Relaxed structures: monolayer Sb2Te3 on RuAl(110)

The learned potential PET-MAD placed the sheet on the contact. DFT then relaxed the sheet and the contact's outer planes.

The sheet on a slab of the contact (Al25Ru25Sb8Te12), relaxed in r2SCAN+rVV10:
70
Lattice="4.2633 0 0 0 14.7685 0 0 0 32.4313" pbc="T T F"
Ru 0 0 7.008
Al 2.132 1.477 7.013
Ru 0 2.954 7.008
Al 2.132 4.431 7.013
Ru 0 5.907 7.008
Al 2.132 7.384 7.013
Ru 0 8.861 7.008
Al 2.132 10.338 7.013
Ru 0 11.815 7.008
Al 2.132 13.292 7.013
Ru 2.132 0 9.094
Al 0 1.477 9.11
Ru 2.132 2.954 9.094
Al 0 4.431 9.11
Ru 2.132 5.907 9.094
Al 0 7.384 9.11
Ru 2.132 8.861 9.094
Al 0 10.338 9.11
Ru 2.132 11.815 9.094
Al 0 13.292 9.11
Ru 0 0 11.207
Al 2.132 1.477 11.176
Ru 0 2.954 11.207
Al 2.132 4.431 11.176
Ru 0 5.907 11.207
Al 2.132 7.384 11.176
Ru 0 8.861 11.207
Al 2.132 10.338 11.176
Ru 0 11.815 11.207
Al 2.132 13.292 11.176
Ru 2.132 0 13.265
Al 0 1.477 13.325
Ru 2.132 2.954 13.265
Al 0 4.431 13.325
Ru 2.132 5.907 13.265
Al 0 7.384 13.325
Ru 2.132 8.861 13.265
Al 0 10.338 13.325
Ru 2.132 11.815 13.265
Al 0 13.292 13.325
Al 2.174 1.482 15.274
Al 2.084 4.418 15.269
Al 2.149 7.371 15.3
Al 2.127 10.333 15.312
Al 2.111 13.306 15.298
Ru 0.011 0.013 15.431
Ru 4.237 5.878 15.409
Ru 4.236 11.833 15.449
Ru 0.027 8.828 15.454
Ru 0.012 2.952 15.677
Te 0.493 1.239 17.681
Te 3.711 4.726 17.667
Te 0.82 8.55 17.915
Te 3.322 12.168 17.89
Sb 1.351 6.034 19.497
Sb 2.818 2.3 19.641
Sb 3.043 9.803 19.627
Sb 1.014 13.433 19.695
Te 3.21 0.09 21.521
Te 0.923 11.16 21.588
Te 0.908 3.773 21.692
Te 3.175 7.371 21.719
Sb 3.07 4.981 23.584
Sb 1.098 8.569 23.624
Sb 0.972 1.324 23.675
Sb 3.091 12.317 23.722
Te 3.126 9.962 25.344
Te 3.147 2.468 25.372
Te 0.978 6.274 25.369
Te 0.948 13.602 25.37

The sheet on a slab of the contact (Al30Ru30Sb8Te12), relaxed in r2SCAN+rVV10:
80
Lattice="4.2633 0 0 0 14.7685 0 0 0 34.5405" pbc="T T F"
Ru 2.132 0 7.005
Al 0 1.477 7.032
Ru 2.132 2.954 7.005
Al 0 4.431 7.032
Ru 2.132 5.907 7.005
Al 0 7.384 7.032
Ru 2.132 8.861 7.005
Al 0 10.338 7.032
Ru 2.132 11.815 7.005
Al 0 13.292 7.032
Ru 0 0 9.116
Al 2.132 1.477 9.093
Ru 0 2.954 9.116
Al 2.132 4.431 9.093
Ru 0 5.907 9.116
Al 2.132 7.384 9.093
Ru 0 8.861 9.116
Al 2.132 10.338 9.093
Ru 0 11.815 9.116
Al 2.132 13.292 9.093
Ru 2.132 0 11.188
Al 0 1.477 11.211
Ru 2.132 2.954 11.188
Al 0 4.431 11.211
Ru 2.132 5.907 11.188
Al 0 7.384 11.211
Ru 2.132 8.861 11.188
Al 0 10.338 11.211
Ru 2.132 11.815 11.188
Al 0 13.292 11.211
Ru 0 0 13.315
Al 2.132 1.477 13.288
Ru 0 2.954 13.315
Al 2.132 4.431 13.288
Ru 0 5.907 13.315
Al 2.132 7.384 13.288
Ru 0 8.861 13.315
Al 2.132 10.338 13.288
Ru 0 11.815 13.315
Al 2.132 13.292 13.288
Ru 2.132 0 15.381
Al 0 1.477 15.428
Ru 2.132 2.954 15.381
Al 0 4.431 15.428
Ru 2.132 5.907 15.381
Al 0 7.384 15.428
Ru 2.132 8.861 15.381
Al 0 10.338 15.428
Ru 2.132 11.815 15.381
Al 0 13.292 15.428
Al 2.177 1.48 17.385
Al 2.084 4.42 17.381
Al 2.149 7.371 17.413
Al 2.13 10.332 17.425
Al 2.11 13.307 17.409
Ru 0.01 0.012 17.542
Ru 4.237 5.884 17.521
Ru 0.029 8.83 17.559
Ru 4.238 11.83 17.554
Ru 0.014 2.95 17.77
Te 0.517 1.243 19.789
Te 3.706 4.716 19.772
Te 0.805 8.552 20.03
Te 3.303 12.183 19.991
Sb 1.348 6.034 21.611
Sb 3.014 9.818 21.741
Sb 2.831 2.299 21.756
Sb 1.001 13.439 21.796
Te 3.201 0.083 23.626
Te 0.905 11.158 23.715
Te 0.913 3.78 23.791
Te 3.161 7.389 23.826
Sb 3.066 4.992 25.694
Sb 1.097 8.578 25.731
Sb 0.962 1.324 25.784
Sb 3.078 12.315 25.836
Te 3.138 2.481 27.472
Te 0.977 6.271 27.477
Te 3.115 9.966 27.463
Te 0.928 13.618 27.48
